Relaxed crystal structures

HfZr3CN3 (Pm-3m), relaxed in r2SCAN:
{"group": "Pm-3m", "cell": {"a": 4.602}, "sites": [["Hf", "1a", 0, 0, 0], ["Zr", "3c", 0, 0.5, 0.5], ["C", "1b", 0.5, 0.5, 0.5], ["N", "3d", 0.5, 0, 0]]}

HfZr2Si2 (P4/mbm), relaxed in r2SCAN:
{"group": "P4/mbm", "cell": {"a": 7.056, "c": 3.712}, "sites": [["Hf", "2a", 0, 0, 0], ["Zr", "4h", 0.1731, 0.6731, 0.5], ["Si", "4g", 0.3767, 0.8767, 0]]}

HfZr4N5 (R-3m), relaxed in r2SCAN:
{"group": "R-3m", "cell": {"a": 3.202, "c": 41.033}, "sites": [["Hf", "3a", 0, 0, 0], ["Zr", "6c", 0, 0, 0.2688], ["Zr", "6c", 0, 0, 0.1983], ["N", "6c", 0, 0, 0.3643], ["N", "6c", 0, 0, 0.0996], ["N", "3b", 0, 0, 0.5]]}
